Relaxed crystal structures

CuInSn2SiN4 (R3m), relaxed in r2SCAN+rVV10:
{"group": "R3m", "cell": {"a": 3.07, "c": 53.791}, "sites": [["Cu", "3a", 0, 0, 0], ["In", "3a", 0, 0, 0.1049], ["Sn", "3a", 0, 0, 0.1615], ["Sn", "3a", 0, 0, 0.217], ["Si", "3a", 0, 0, 0.7132], ["N", "3a", 0, 0, 0.0579], ["N", "3a", 0, 0, 0.6819], ["N", "3a", 0, 0, 0.9443], ["N", "3a", 0, 0, 0.9649]]}

CuInSn2SiN4 (P21/c), relaxed in r2SCAN+rVV10:
{"group": "P2_1/c", "cell": {"a": 14.732, "b": 6.634, "c": 5.551, "beta": 91.39}, "sites": [["Cu", "4e", 0.0034, 0.1258, 0.207], ["N", "4e", 0.1306, 0.1672, 0.2079], ["N", "4e", 0.1216, 0.5896, 0.2862], ["Si", "4e", 0.1684, 0.1325, 0.9051], ["In", "4e", 0.164, 0.6146, 0.9152], ["N", "4e", 0.2848, 0.1259, 0.9094], ["N", "4e", 0.3063, 0.6231, 0.9113], ["Sn", "4e", 0.3703, 0.133, 0.5862], ["Sn", "4e", 0.3759, 0.6176, 0.5717]]}

CuInSn2SiN4 (Pm), relaxed in r2SCAN+rVV10:
{"group": "Pm", "cell": {"a": 7.802, "b": 2.998, "c": 55.606, "beta": 91.1}, "sites": [["Si", "1a", 0.541, 0, 0.0307], ["Si", "1a", 0.7553, 0, 0.9859], ["Si", "1a", 0.9144, 0, 0.0371], ["Si", "1b", 0.7077, 0.5, 0.071], ["Si", "1b", 0.4285, 0.5, 0.9689], ["Si", "1b", 0.214, 0.5, 0.0137], ["Si", "1b", 0.0546, 0.5, 0.9627], ["Si", "1a", 0.26, 0, 0.9287], ["N", "1a", 0.7382, 0, 0.0167], ["N", "1a", 0.5436, 0, 0.9748], ["N", "1a", 0.1105, 0, 0.0227], ["N", "1a", 0.6044, 0, 0.0613], ["N", "1b", 0.8947, 0.5, 0.0534], ["N", "1b", 0.741, 0.5, 0.1014], ["N", "1b", 0.2315, 0.5, 0.9831], ["N", "1b", 0.4258, 0.5, 0.0251], ["N", "1b", 0.8588, 0.5, 0.9773], ["N", "1b", 0.3651, 0.5, 0.9385], ["N", "1a", 0.0734, 0, 0.9465], ["N", "1a", 0.2184, 0, 0.899], ["In", "1b", 0.0274, 0.5, 0.8838], ["Sn", "1a", 0.4224, 0, 0.8732], ["Sn", "1b", 0.6939, 0.5, 0.9086], ["In", "1a", 0.9514, 0, 0.113], ["In", "1a", 0.5515, 0, 0.1213], ["Sn", "1a", 0.2665, 0, 0.0875], ["Sn", "1a", 0.2612, 0, 0.1602], ["Sn", "1a", 0.4918, 0, 0.2066], ["Sn", "1a", 0.7861, 0, 0.2494], ["In", "1a", 1.0662, 0, 0.299], ["Sn", "1a", 0.3091, 0, 0.3471], ["Sn", "1a", 0.595, 0, 0.3919], ["Sn", "1a", 0.8365, 0, 0.4436], ["Sn", "1a", 0.1289, 0, 0.4856], ["In", "1a", 0.3697, 0, 0.5332], ["Sn", "1a", 0.8529, 0, 0.1642], ["In", "1a", 0.1003, 0, 0.2122], ["Sn", "1a", 0.3899, 0, 0.2622], ["Sn", "1a", 0.677, 0, 0.306], ["Sn", "1a", 0.9128, 0, 0.3558], ["In", "1a", 0.1974, 0, 0.4006], ["Sn", "1a", 0.4435, 0, 0.4465], ["In", "1a", 0.7013, 0, 0.4972], ["Sn", "1a", 0.9697, 0, 0.5348], ["Cu", "1b", 0.5609, 0.5, 0.1652], ["Cu", "1b", 0.7885, 0.5, 0.2044], ["Cu", "1b", 0.089, 0.5, 0.2556], ["Cu", "1b", 0.3774, 0.5, 0.3067], ["Cu", "1b", 0.6094, 0.5, 0.347], ["Cu", "1b", 0.9004, 0.5, 0.4025], ["Cu", "1b", 0.1359, 0.5, 0.4424], ["Cu", "1b", 0.4219, 0.5, 0.4886], ["N", "1b", 0.1006, 0.5, 0.5932], ["N", "1b", 0.2401, 0.5, 0.5957], ["N", "1b", 0.6744, 0.5, 0.5827], ["N", "1b", 0.6648, 0.5, 0.6023], ["N", "1a", 0.3609, 0, 0.6447], ["N", "1a", 0.4954, 0, 0.6506], ["N", "1a", 0.9374, 0, 0.6398], ["N", "1a", 0.9152, 0, 0.6591], ["N", "1b", 0.1978, 0.5, 0.6936], ["N", "1b", 0.1713, 0.5, 0.7128], ["N", "1b", 0.6191, 0.5, 0.7], ["N", "1b", 0.7503, 0.5, 0.7073], ["N", "1a", 0.4521, 0, 0.7477], ["N", "1a", 0.4363, 0, 0.7672], ["N", "1a", 0.8716, 0, 0.757], ["N", "1a", 1.0083, 0, 0.7616], ["N", "1b", 0.1243, 0.5, 0.8103], ["N", "1b", 0.2639, 0.5, 0.8125], ["N", "1b", 0.7041, 0.5, 0.8071], ["N", "1b", 0.6873, 0.5, 0.8266]]}

CuInSn2SiN4 (P21/c), relaxed in r2SCAN+rVV10:
{"group": "P2_1/c", "cell": {"a": 6.557, "b": 5.313, "c": 14.762, "beta": 97.42}, "sites": [["Cu", "2a", 0, 0, 0], ["Cu", "2b", 0.5, 0, 0], ["Si", "4e", 0.7336, -0.0241, 0.1786], ["In", "4e", 0.2379, -0.0255, 0.1888], ["N", "4e", 0.7143, 0.3086, 0.1785], ["N", "4e", 0.228, 0.3819, 0.2066], ["N", "4e", 0.9371, 0.8691, 0.1208], ["N", "4e", 0.5008, 0.8604, 0.1223], ["Sn", "4e", 0.9482, 0.455, 0.0985], ["Sn", "4e", 0.4354, 0.46, 0.0977]]}

CuInSn2SiN4 (P21/c), relaxed in r2SCAN+rVV10:
{"group": "P2_1/c", "cell": {"a": 14.923, "b": 6.636, "c": 5.553, "beta": 84.25}, "sites": [["Cu", "4e", 0.0032, 0.1262, 0.2065], ["N", "4e", 0.1293, 0.167, 0.166], ["N", "4e", 0.1208, 0.5901, 0.2466], ["Si", "4e", 0.1667, 0.1323, 0.8505], ["In", "4e", 0.1634, 0.6145, 0.8616], ["N", "4e", 0.2821, 0.1253, 0.8162], ["N", "4e", 0.3049, 0.6227, 0.8092], ["Sn", "4e", 0.3673, 0.1343, 0.4651], ["Sn", "4e", 0.3734, 0.6169, 0.4461]]}

CuInSn2SiN4 (P1), relaxed in r2SCAN+rVV10:
{"group": "P1", "cell": {"a": 53.31, "b": 5.468, "c": 4.789, "alpha": 89.99, "beta": 86.17, "gamma": 91.6}, "sites": [["N", "1a", 0, 0.225, 0.2], ["N", "1a", 0, 0.7647, 0.7003], ["Cu", "1a", -0.0001, 0.5253, 0.413], ["Cu", "1a", 0, 0.4643, 0.9129], ["Si", "1a", 0.031, 0.1545, 0.2342], ["Si", "1a", 0.031, 0.8524, 0.7344], ["N", "1a", 0.0389, 0.1299, 0.5757], ["N", "1a", 0.039, 0.8812, 0.0757], ["Si", "1a", 0.0577, 0.6641, 0.2133], ["Si", "1a", 0.0577, 0.357, 0.712], ["N", "1a", 0.0499, 0.6358, 0.5687], ["N", "1a", 0.05, 0.3809, 0.0683], ["N", "1a", 0.0895, 0.7045, 0.1531], ["N", "1a", 0.0895, 0.3347, 0.6488], ["Si", "1a", 0.9691, 0.1346, 0.2827], ["Si", "1a", 0.9692, 0.8373, 0.7827], ["N", "1a", 0.9612, 0.111, 0.6365], ["N", "1a", 0.9612, 0.8564, 0.1365], ["Si", "1a", 0.9419, 0.6302, 0.2995], ["Si", "1a", 0.9419, 0.3276, 0.7985], ["N", "1a", 0.9499, 0.6131, 0.6459], ["N", "1a", 0.9496, 0.3472, 0.1468], ["N", "1a", 0.9102, 0.6474, 0.2878], ["N", "1a", 0.9102, 0.2943, 0.7865], ["Sn", "1a", 0.8958, 0.6719, 0.7169], ["Sn", "1a", 0.8968, 0.2549, 0.2193], ["In", "1a", 0.1081, 0.6959, 0.5427], ["In", "1a", 0.1075, 0.355, 0.0415], ["Cu", "1a", 0.118, 0.9065, 0.0116], ["Cu", "1a", 0.1188, 0.1545, 0.5017], ["Cu", "1a", 0.155, -0.0782, 0.3095], ["Cu", "1a", 0.1531, 0.1702, 0.8307], ["Cu", "1a", 0.1521, 0.4417, 0.3068], ["Cu", "1a", 0.1523, 0.6702, 0.7838], ["Sn", "1a", 0.1953, 0.9439, 0.6268], ["Sn", "1a", 0.1919, 0.4482, -0.0591], ["Sn", "1a", 0.2274, 0.4498, 0.3924], ["Sn", "1a", 0.2374, 0.9544, 0.1014], ["Sn", "1a", 0.2798, 0.9741, 0.5238], ["Sn", "1a", 0.2668, 0.4699, -0.1811], ["In", "1a", 0.3196, -0.0162, 0.9653], ["In", "1a", 0.3051, 0.4799, 0.2667], ["Sn", "1a", 0.3433, 0.4937, 0.7036], ["Sn", "1a", 0.3604, -0.0019, 0.4138], ["Sn", "1a", 0.4015, 0.0101, 0.8192], ["Sn", "1a", 0.3832, 0.5038, 0.1115], ["In", "1a", 0.4224, 0.5178, 0.5574], ["In", "1a", 0.4398, 0.0242, 0.2655], ["Sn", "1a", 0.4813, 0.0373, 0.6941], ["Sn", "1a", 0.4612, 0.5308, 0.0093], ["Sn", "1a", 0.5025, 0.5465, 0.3943], ["Sn", "1a", 0.5198, 0.0522, 0.1327], ["In", "1a", 0.5549, 0.071, 0.5923], ["In", "1a", 0.5401, 0.5649, -0.1535], ["N", "1a", 0.6051, 0.5911, 0.4099], ["N", "1a", 0.6207, 0.5927, 0.5478], ["N", "1a", 0.6107, 0.0898, -0.1122], ["N", "1a", 0.6144, 0.0933, 0.11], ["N", "1a", 0.664, 0.104, 0.5339], ["N", "1a", 0.6745, 0.1074, 0.3293], ["N", "1a", 0.6642, 0.6046, 0.0098], ["N", "1a", 0.6794, 0.6079, -0.1551], ["N", "1a", 0.724, 0.6228, 0.3138], ["N", "1a", 0.7387, 0.6243, 0.4623], ["N", "1a", 0.7208, 0.1198, -0.203], ["N", "1a", 0.7326, 0.1252, -0.025], ["N", "1a", 0.7786, 0.1337, 0.4562], ["N", "1a", 0.7982, 0.6358, 0.7372], ["N", "1a", 0.7895, 1.139, 0.2547], ["N", "1a", 0.7849, 0.6417, -0.0784], ["N", "1a", 0.8376, 1.1237, 0.6992], ["N", "1a", 0.8419, 0.2541, 0.864]]}

InSn3 (P6/mmm), relaxed in r2SCAN+rVV10:
{"group": "P6/mmm", "cell": {"a": 6.412, "c": 3.008}, "sites": [["In", "1a", 0, 0, 0], ["Sn", "3f", 0.5, 0, 0]]}

AgInSn2SiN4 (P21/c), relaxed in r2SCAN+rVV10:
{"group": "P2_1/c", "cell": {"a": 15.283, "b": 6.605, "c": 5.541, "beta": 91.17}, "sites": [["Ag", "4e", 0.0032, 0.1296, 0.2182], ["N", "4e", 0.1431, 0.1656, 0.2133], ["N", "4e", 0.1344, 0.5913, 0.2868], ["Si", "4e", 0.1787, 0.1318, 0.9085], ["In", "4e", 0.1775, 0.6151, 0.9177], ["N", "4e", 0.2913, 0.1247, 0.9127], ["N", "4e", 0.3144, 0.6232, 0.9136], ["Sn", "4e", 0.3742, 0.1343, 0.5898], ["Sn", "4e", 0.3813, 0.6167, 0.573]]}

AgInSn2SiN4 (P21/c), relaxed in r2SCAN+rVV10:
{"group": "P2_1/c", "cell": {"a": 6.607, "b": 5.213, "c": 16.769, "beta": 94.79}, "sites": [["Ag", "2a", 0, 0, 0], ["Ag", "2b", 0.5, 0, 0], ["Si", "4e", 0.7379, -0.162, 0.1944], ["In", "4e", 0.2375, -0.1594, 0.1949], ["N", "4e", 0.7368, 0.1764, 0.1873], ["N", "4e", 0.2391, 0.2587, 0.2003], ["N", "4e", 0.9439, 0.7166, 0.1507], ["N", "4e", 0.5127, 0.7184, 0.1507], ["Sn", "4e", 0.9674, 0.3353, 0.1179], ["Sn", "4e", 0.4736, 0.3367, 0.118]]}

CuInSn2SiN4 (P21/c), relaxed in r2SCAN+rVV10:
{"group": "P2_1/c", "cell": {"a": 6.601, "b": 5.21, "c": 15.8, "beta": 102.03}, "sites": [["Cu", "4e", 0.8905, 0.8228, 0.0207], ["Si", "4e", 0.7179, 0.7733, 0.1879], ["In", "4e", 0.2283, 0.777, 0.1941], ["N", "4e", 0.7111, 0.1131, 0.177], ["N", "4e", 0.2159, 0.1946, 0.2002], ["N", "4e", 0.9135, 0.6602, 0.1378], ["N", "4e", 0.4817, 0.6472, 0.1449], ["Sn", "4e", 0.9292, 0.2667, 0.1061], ["Sn", "4e", 0.4206, 0.2707, 0.1032]]}

CuInSn2SiN4 (Pc), relaxed in r2SCAN+rVV10:
{"group": "Pc", "cell": {"a": 7.444, "b": 6.601, "c": 5.521, "beta": 92.7}, "sites": [["Cu", "2a", 0.977, 0.3398, 0.26], ["N", "2a", 0.2612, 0.9196, 0.1575], ["N", "2a", 0.2341, 0.3397, 0.2353], ["Si", "2a", 0.321, 0.886, 0.8588], ["In", "2a", 0.2909, 0.3563, 0.8566], ["N", "2a", 0.5612, 0.8724, 0.8678], ["N", "2a", 0.5841, 0.3702, 0.8653], ["Sn", "2a", 0.7169, 0.8794, 0.5453], ["Sn", "2a", 0.7151, 0.3768, 0.5346]]}

CuInSn2SiN4 (P21), relaxed in r2SCAN+rVV10:
{"group": "P2_1", "cell": {"a": 6.612, "b": 5.198, "c": 7.942, "beta": 101.88}, "sites": [["Cu", "2a", 0.9047, 0.8228, 0.045], ["Si", "2a", 0.7181, 0.8318, 0.3785], ["In", "2a", 0.2303, 0.8345, 0.3923], ["N", "2a", 0.7104, 0.1712, 0.3517], ["N", "2a", 0.2183, 0.2526, 0.3982], ["N", "2a", 0.9162, 0.7144, 0.2847], ["N", "2a", 0.4825, 0.7076, 0.293], ["Sn", "2a", 0.9309, 0.3181, 0.2137], ["Sn", "2a", 0.4199, 0.3348, 0.2037]]}

CuInSn2SiN4 (P21/c), relaxed in r2SCAN+rVV10:
{"group": "P2_1/c", "cell": {"a": 6.453, "b": 5.203, "c": 16.044, "beta": 102.26}, "sites": [["Cu", "4e", 0.8931, 0.8271, 0.023], ["Si", "4e", 0.7116, 0.7968, 0.1911], ["Sn", "4e", 0.2187, 0.8005, 0.196], ["N", "4e", 0.7055, 0.1353, 0.1837], ["N", "4e", 0.2228, 0.2007, 0.2005], ["N", "4e", 0.9115, 0.6866, 0.1419], ["N", "4e", 0.466, 0.6754, 0.1447], ["In", "4e", 0.9124, 0.2848, 0.0964], ["Sn", "4e", 0.415, 0.2898, 0.1019]]}

CuInSn2SiN4 (P-1), relaxed in r2SCAN+rVV10:
{"group": "P-1", "cell": {"a": 6.599, "b": 10.452, "c": 16.643, "alpha": 71.67, "beta": 101.47, "gamma": 90.01}, "sites": [["Cu", "2i", 0.8926, 0.401, 0.0226], ["Cu", "2i", 0.4119, 0.8958, 0.028], ["Cu", "2i", 0.1043, 0.4224, 0.4773], ["Cu", "2i", 0.5904, 0.9248, 0.4716], ["Si", "2i", 0.7199, 0.2889, 0.1898], ["Si", "2i", 0.7237, 0.7878, 0.1915], ["Si", "2i", 0.2826, 0.4771, 0.3122], ["Si", "2i", 0.2755, 0.9802, 0.3067], ["In", "2i", 0.2182, 0.2912, 0.1901], ["In", "2i", 0.2216, 0.7857, 0.194], ["In", "2i", 0.7784, 0.4796, 0.3075], ["In", "2i", 0.7827, 0.9808, 0.3091], ["Sn", "2i", 0.9177, 0.0754, 0.1001], ["Sn", "2i", 0.9285, 0.5826, 0.1065], ["Sn", "2i", 0.4355, 0.08, 0.1078], ["Sn", "2i", 0.4219, 0.5745, 0.104], ["Sn", "2i", 0.0842, 0.1773, 0.3997], ["Sn", "2i", 0.0706, 0.6871, 0.3934], ["Sn", "2i", 0.5658, 0.1867, 0.391], ["Sn", "2i", 0.578, 0.6784, 0.3982], ["N", "2i", 0.7192, 0.9599, 0.1839], ["N", "2i", 0.7131, 0.4635, 0.1785], ["N", "2i", 0.222, 0.9945, 0.1929], ["N", "2i", 0.2189, 0.495, 0.1997], ["N", "2i", 0.9079, 0.2555, 0.1381], ["N", "2i", 0.9146, 0.7516, 0.1443], ["N", "2i", 0.4818, 0.2482, 0.1473], ["N", "2i", 0.4811, 0.7517, 0.1419], ["N", "2i", 0.2781, 0.1439, 0.315], ["N", "2i", 0.2899, 0.6409, 0.3232], ["N", "2i", 0.7853, 0.1919, 0.3052], ["N", "2i", 0.7744, 0.6897, 0.3026], ["N", "2i", 0.0899, 0.3944, 0.3621], ["N", "2i", 0.088, 0.8936, 0.3542], ["N", "2i", 0.5209, 0.3934, 0.3555], ["N", "2i", 0.5176, 0.8948, 0.3569]]}

CuInSn2SiN4 (Cc), relaxed in r2SCAN+rVV10:
{"group": "Cc", "cell": {"a": 15.41, "b": 6.604, "c": 5.513, "beta": 105.79}, "sites": [["Cu", "4a", 0.9875, 0.3765, 0.235], ["N", "4a", 0.1262, 0.9177, 0.2609], ["N", "4a", 0.1174, 0.3435, 0.3291], ["Si", "4a", 0.1556, 0.8852, 0.979], ["In", "4a", 0.1501, 0.3568, 0.974], ["N", "4a", 0.2756, 0.8727, 0.0672], ["N", "4a", 0.3, 0.3711, 0.0845], ["Sn", "4a", 0.3551, 0.8867, 0.8002], ["Sn", "4a", 0.3634, 0.3681, 0.7855]]}

CuInSn2SiN4 (P21/c), relaxed in r2SCAN+rVV10:
{"group": "P2_1/n", "cell": {"a": 6.599, "b": 15.423, "c": 5.208, "beta": 89.89}, "sites": [["Cu", "4e", 0.8797, 0.0212, 0.8224], ["Si", "4e", 0.6217, 0.1877, 0.7748], ["In", "4e", 0.1297, 0.1938, 0.778], ["N", "4e", 0.6236, 0.177, 0.1148], ["N", "4e", 0.1281, 0.2, 0.1963], ["N", "4e", 0.8435, 0.1387, 0.6591], ["N", "4e", 0.4079, 0.1429, 0.6523], ["Sn", "4e", 0.8798, 0.107, 0.2662], ["Sn", "4e", 0.3723, 0.1018, 0.2737]]}

CuInSn2SiN4 (P21/c), relaxed in r2SCAN+rVV10:
{"group": "P2_1/c", "cell": {"a": 27.6, "b": 6.548, "c": 5.538, "beta": 90.89}, "sites": [["Cu", "4e", 0.003, 0.1251, 0.2962], ["Cu", "4e", 0.399, 0.7257, 0.5566], ["In", "4e", 0.0857, 0.6149, 0.6], ["In", "4e", 0.3103, 0.107, 0.3079], ["Sn", "4e", 0.1974, 0.125, 0.9571], ["Sn", "4e", 0.1982, 0.6245, 0.9534], ["Sn", "4e", 0.4126, 0.0839, 0.768], ["Sn", "4e", 0.4605, 0.515, 0.8057], ["Si", "4e", 0.0914, 0.1308, 0.6139], ["Si", "4e", 0.3038, 0.6292, 0.2954], ["N", "4e", 0.0637, 0.5886, 0.2255], ["N", "4e", 0.071, 0.1679, 0.3081], ["N", "4e", 0.1536, 0.1216, 0.6225], ["N", "4e", 0.1608, 0.6285, 0.6134], ["N", "4e", 0.2351, 0.1276, 0.2972], ["N", "4e", 0.2417, 0.6196, 0.2878], ["N", "4e", 0.325, 0.6744, 0.5975], ["N", "4e", 0.3322, 0.0947, 0.6883]]}

CuInSnSiN4 (P21/c), relaxed in r2SCAN+rVV10:
{"group": "P2_1/c", "cell": {"a": 11.115, "b": 6.564, "c": 5.533, "beta": 79.07}, "sites": [["Cu", "4e", 0.0076, 0.1251, 0.2928], ["In", "4e", 0.2166, 0.6151, 0.5116], ["Si", "4e", 0.231, 0.1307, 0.5191], ["Sn", "4e", 0.4985, 0.1245, 0.7523], ["N", "4e", 0.161, 0.5886, 0.1595], ["N", "4e", 0.1794, 0.168, 0.2342], ["N", "4e", 0.3882, 0.121, 0.4631], ["N", "4e", 0.4066, 0.629, 0.4466]]}
